Relaxed point defects in DyY3S6 (P21/m)

Each is one defect in a periodic cell, named by the atoms that it adds and removes. Nearby atoms may have rearranged, and its site needn't be the most stable one. Unless it was free, the lattice is the bulk crystal's, which may come from another functional.

Dy in place of one S atom (Dy7S35Y18, charge +5), loosely relaxed in r2SCAN+rVV10:
60
Lattice="-0.0062 0 10.4391 10.6071 0 -0.0063 0 11.5652 0" pbc="T T T"
S 3.511 0.848 0.355
S 6.6 2.893 0.509
S 6.602 6.749 0.56
S 6.652 10.68 0.551
S 10.166 2.862 1.307
S 10.139 6.805 1.278
S 10.46 10.835 1.379
Y 5.19 4.834 1.932
S 2.414 8.69 1.895
Y 5.301 8.669 1.893
S 2.401 4.811 1.962
Y 5.567 1.096 2.062
Dy 2.459 11.105 2.477
S 7.705 4.796 3.124
S 7.708 8.781 3.13
Y 10.538 4.864 3.195
Y 10.423 8.675 3.228
S 7.735 0.926 3.308
Y 10.252 1.127 3.409
S 4.735 2.863 3.898
S 4.784 6.794 3.862
S 4.674 10.703 3.852
S 1.375 2.822 4.551
S 1.309 6.819 4.555
S 1.234 10.741 4.679
Dy 7.327 6.752 5.091
Dy 7.31 2.963 5.21
Dy 3.275 4.873 5.257
Dy 7.344 10.587 5.27
Dy 3.307 8.602 5.378
Dy 3.351 1.101 5.616
S 9.354 4.819 5.694
S 9.321 8.684 5.728
S 9.244 1.013 5.889
S 5.777 4.847 6.49
S 5.794 8.701 6.518
S 5.806 0.976 6.682
Y 0.071 6.729 7.04
Y 0.09 2.935 7.094
Y 10.565 10.616 7.108
S 2.867 6.728 7.287
S 2.902 10.606 7.324
S 2.889 2.93 7.447
S 8.206 2.975 8.319
S 8.179 6.752 8.325
S 8.165 10.57 8.315
Y 5.476 3.01 8.458
Y 5.455 6.743 8.455
Y 5.471 10.544 8.507
S 0.487 0.977 8.979
S 0.435 4.871 9.034
S 0.363 8.58 9
S 4.079 4.843 9.843
S 4.095 8.639 9.821
Y 1.985 10.384 9.846
Y 8.647 1.011 10.237
Y 1.945 3.068 10.299
Y 2.044 6.69 10.346
Y 8.547 8.628 10.325
Y 8.584 4.857 10.373

Dy in place of one S atom (Dy7S35Y18, charge +4, atomic moments summing to 0.6 μB), loosely relaxed in r2SCAN+rVV10:
60
Lattice="-0.0062 0 10.4391 10.6071 0 -0.0063 0 11.5652 0" pbc="T T T"
Y 8.53 4.898 0.049
Y 8.533 8.608 0.043
Y 1.956 2.897 0.062
Y 1.956 6.749 0.053
Y 1.957 10.599 0.057
Y 8.535 0.968 0.226
S 6.47 6.754 0.512
S 6.498 2.94 0.598
S 6.5 10.558 0.6
S 10.116 6.754 1.33
S 10.085 2.927 1.36
S 10.085 10.575 1.356
Y 5.137 0.965 1.893
Y 5.099 4.857 1.926
Y 5.099 8.644 1.93
S 2.417 0.961 2.045
S 2.391 4.806 2.076
S 2.389 8.685 2.077
S 7.72 5.014 3.003
S 7.716 8.491 3.013
S 7.722 0.963 3.055
Y 10.595 0.967 3.192
Y 10.548 4.852 3.283
Y 10.547 8.647 3.283
S 4.796 2.853 3.903
S 4.817 6.748 3.931
S 4.796 10.646 3.91
S 1.255 2.883 4.641
S 1.252 10.618 4.643
Dy 7.341 3.144 4.666
S 1.268 6.75 4.659
Dy 7.341 10.354 4.685
Dy 3.185 0.965 5.187
Dy 7.331 6.748 5.238
Dy 3.272 4.834 5.266
Dy 3.269 8.662 5.268
S 9.351 0.968 5.675
S 9.294 4.782 5.77
S 9.297 8.709 5.773
S 5.833 4.724 6.517
S 5.825 8.764 6.518
Dy 7.444 0.981 7.246
S 2.903 2.839 7.227
Y 0.165 2.933 7.172
Y 0.071 6.747 7.163
Y 0.162 10.567 7.172
S 2.902 10.652 7.227
S 2.882 6.745 7.251
Y 5.375 6.747 8.42
S 8.157 6.748 8.377
S 8.191 2.923 8.532
S 8.169 10.584 8.516
Y 5.193 3.051 8.599
Y 5.197 10.446 8.599
S 0.406 0.963 9.117
S 0.432 4.812 9.106
S 0.428 8.684 9.105
S 3.992 0.967 9.821
S 3.913 4.881 9.856
S 3.916 8.616 9.86

Y in place of one S atom (Dy6S35Y19, charge +1), loosely relaxed in r2SCAN+rVV10:
60
Lattice="-0.0062 0 10.4391 10.6071 0 -0.0063 0 11.5652 0" pbc="T T T"
Y 1.972 2.901 0.041
Y 1.979 6.754 0.034
Y 1.974 10.6 0.037
Y 8.526 4.904 0.069
Y 8.526 8.606 0.066
Y 8.542 0.969 0.237
S 6.47 6.751 0.525
S 6.484 2.928 0.572
S 6.489 10.579 0.569
S 10.116 6.747 1.35
S 10.099 2.92 1.357
S 10.098 10.566 1.353
Y 5.134 0.967 1.888
Y 5.1 4.842 1.918
Y 5.099 8.658 1.919
S 2.412 0.976 2.035
S 2.378 4.825 2.06
S 2.378 8.694 2.062
S 7.724 0.966 3.049
S 7.697 4.922 3.036
S 7.698 8.569 3.034
Y 10.591 0.959 3.185
Y 10.519 4.833 3.283
Y 10.518 8.659 3.279
S 4.764 2.877 3.87
S 4.795 6.748 3.892
S 4.761 10.621 3.865
S 1.279 2.877 4.643
S 1.281 10.613 4.643
S 1.257 6.747 4.657
Dy 7.268 3.062 4.804
Dy 7.267 10.421 4.809
Dy 3.265 0.963 5.231
Dy 3.254 4.836 5.248
Dy 7.306 6.737 5.191
Dy 3.255 8.657 5.245
S 9.386 0.967 5.661
S 9.278 4.785 5.769
S 9.28 8.709 5.766
S 5.811 4.779 6.514
S 5.81 8.71 6.504
Y 0.165 2.95 7.161
S 2.88 2.871 7.241
Y 0.059 6.749 7.162
S 2.871 6.75 7.25
Y 0.168 10.556 7.162
S 2.887 10.626 7.236
Y 7.557 0.981 7.331
S 8.176 6.743 8.408
Y 5.394 6.755 8.423
Y 5.219 3.015 8.538
Y 5.231 10.486 8.526
S 8.212 10.492 8.542
S 8.227 2.995 8.566
S 0.406 0.969 9.1
S 0.447 4.829 9.112
S 0.442 8.679 9.108
S 3.974 0.964 9.814
S 3.93 4.866 9.842
S 3.937 8.636 9.846

Y in place of one S atom (Dy6S35Y19, charge +3), loosely relaxed in r2SCAN+rVV10:
60
Lattice="-0.0062 0 10.4391 10.6071 0 -0.0063 0 11.5652 0" pbc="T T T"
Y 2.03 6.74 0.028
S 3.539 0.966 0.27
S 6.675 2.879 0.501
S 6.597 6.748 0.546
S 6.693 10.599 0.504
S 10.236 2.735 1.317
S 10.108 6.737 1.293
S 10.203 10.722 1.307
Y 5.668 0.943 1.929
Y 5.209 4.796 1.914
Y 5.201 8.69 1.917
S 2.399 4.679 1.988
S 2.397 8.776 1.994
Y 2.669 1.071 2.791
S 7.675 4.745 3.157
Y 10.488 4.787 3.187
S 7.671 8.741 3.162
Y 10.498 8.689 3.179
Y 10.153 0.948 3.397
S 7.649 0.961 3.44
S 4.662 2.737 3.812
S 4.792 6.74 3.836
S 4.608 10.787 3.795
S 1.326 2.709 4.546
S 1.288 6.742 4.52
S 1.356 10.805 4.522
Dy 7.348 6.745 5.106
Dy 3.251 4.853 5.188
Dy 3.247 8.62 5.173
Dy 7.346 2.943 5.28
Dy 7.345 10.546 5.286
S 9.373 4.812 5.692
S 9.386 8.693 5.688
Dy 3.379 0.935 5.878
S 9.263 0.962 5.914
S 5.754 4.808 6.475
S 5.746 8.686 6.471
S 5.831 0.961 6.765
Y 0.125 6.747 7.033
Y 0.065 2.917 7.083
Y 0.07 10.582 7.086
S 2.903 6.744 7.18
S 2.879 2.972 7.423
S 2.875 10.493 7.437
S 8.201 2.971 8.274
S 8.175 6.745 8.274
S 8.193 10.509 8.262
Y 5.439 6.745 8.438
Y 5.467 3.025 8.499
Y 5.469 10.466 8.505
S 0.521 0.962 8.965
S 0.428 4.91 9.013
S 0.43 8.588 9.012
S 4.056 4.866 9.848
S 4.05 8.618 9.852
Y 8.673 0.959 10.145
Y 1.927 3.1 10.175
Y 1.926 10.382 10.209
Y 8.58 4.868 10.321
Y 8.584 8.621 10.327

Y in place of one S atom (Dy6S35Y19, charge +5), loosely relaxed in r2SCAN+rVV10:
60
Lattice="-0.0062 0 10.4391 10.6071 0 -0.0063 0 11.5652 0" pbc="T T T"
S 3.516 0.849 0.35
S 6.6 2.893 0.511
S 6.602 6.751 0.56
S 6.653 10.679 0.551
S 10.167 2.862 1.305
S 10.139 6.802 1.277
S 10.458 10.836 1.383
Y 5.191 4.838 1.933
S 2.413 8.691 1.895
Y 5.299 8.671 1.893
S 2.4 4.809 1.959
Y 5.569 1.094 2.06
Y 2.459 11.12 2.476
S 7.705 4.796 3.123
S 7.706 8.781 3.132
Y 10.536 4.862 3.195
Y 10.422 8.67 3.227
S 7.732 0.926 3.311
Y 10.247 1.13 3.41
S 4.736 2.861 3.897
S 4.785 6.797 3.864
S 4.678 10.705 3.856
S 1.377 2.82 4.549
S 1.311 6.816 4.554
S 1.232 10.739 4.679
Dy 7.329 6.748 5.09
Dy 7.311 2.965 5.21
Dy 3.278 4.873 5.254
Dy 7.347 10.588 5.273
Dy 3.306 8.602 5.379
Dy 3.352 1.101 5.619
S 9.357 4.817 5.694
S 9.319 8.682 5.727
S 9.243 1.014 5.891
S 5.776 4.846 6.492
S 5.795 8.7 6.517
S 5.807 0.979 6.683
Y 0.071 6.729 7.039
Y 0.092 2.934 7.094
Y 10.562 10.615 7.106
S 2.867 6.726 7.287
S 2.901 10.606 7.325
S 2.89 2.932 7.445
S 8.206 2.974 8.319
S 8.179 6.753 8.326
S 8.164 10.569 8.316
Y 5.475 3.011 8.461
Y 5.456 6.743 8.456
Y 5.47 10.544 8.507
S 0.486 0.974 8.978
S 0.436 4.872 9.035
S 0.362 8.58 8.998
S 4.077 4.844 9.844
S 4.097 8.639 9.82
Y 1.985 10.382 9.85
Y 8.647 1.009 10.237
Y 1.945 3.064 10.296
Y 2.044 6.696 10.347
Y 8.548 8.629 10.327
Y 8.583 4.857 10.372

Y in place of one S atom (Dy6S35Y19, charge +4, atomic moments summing to 0.8 μB), loosely relaxed in r2SCAN+rVV10:
60
Lattice="-0.0062 0 10.4391 10.6071 0 -0.0063 0 11.5652 0" pbc="T T T"
Y 2.034 6.735 0.044
S 3.606 0.965 0.135
S 6.667 2.879 0.515
S 6.662 10.601 0.511
S 6.602 6.741 0.556
S 10.257 2.732 1.314
S 10.119 6.739 1.31
S 10.228 10.728 1.305
Y 5.221 4.789 1.925
Y 5.211 8.692 1.921
Y 5.626 0.954 1.964
S 2.41 4.618 1.985
S 2.403 8.773 1.982
Y 2.606 1.099 2.679
S 7.692 4.737 3.159
Y 10.511 4.78 3.201
S 7.685 8.75 3.161
Y 10.516 8.7 3.193
S 7.666 0.969 3.412
Y 10.179 0.953 3.424
S 4.651 2.748 3.848
S 4.792 6.739 3.837
S 4.611 10.77 3.811
S 1.298 6.739 4.516
S 1.351 10.792 4.527
S 1.317 2.736 4.577
Dy 7.342 6.746 5.093
Dy 3.265 4.849 5.22
Dy 3.261 8.633 5.198
Dy 7.324 2.935 5.277
Dy 7.329 10.556 5.272
S 9.372 4.811 5.701
S 9.388 8.687 5.694
Dy 3.354 0.946 5.808
S 9.252 0.96 5.929
S 5.757 4.814 6.487
S 5.753 8.681 6.47
S 5.815 0.956 6.762
Y 0.114 6.748 7.032
Y 0.061 2.911 7.09
Y 0.075 10.582 7.084
S 2.895 6.748 7.192
S 2.875 2.978 7.416
S 2.871 10.498 7.42
S 8.186 2.986 8.286
S 8.177 6.752 8.292
S 8.19 10.509 8.281
Y 5.435 6.748 8.437
Y 5.449 2.999 8.508
Y 5.454 10.478 8.505
S 0.502 0.956 8.968
S 0.42 4.912 9.017
S 0.427 8.573 9.024
S 4.067 4.878 9.852
S 4.061 8.614 9.853
Y 1.939 3.095 10.137
Y 8.659 0.957 10.167
Y 1.935 10.385 10.179
Y 8.585 4.86 10.333
Y 8.585 8.625 10.332
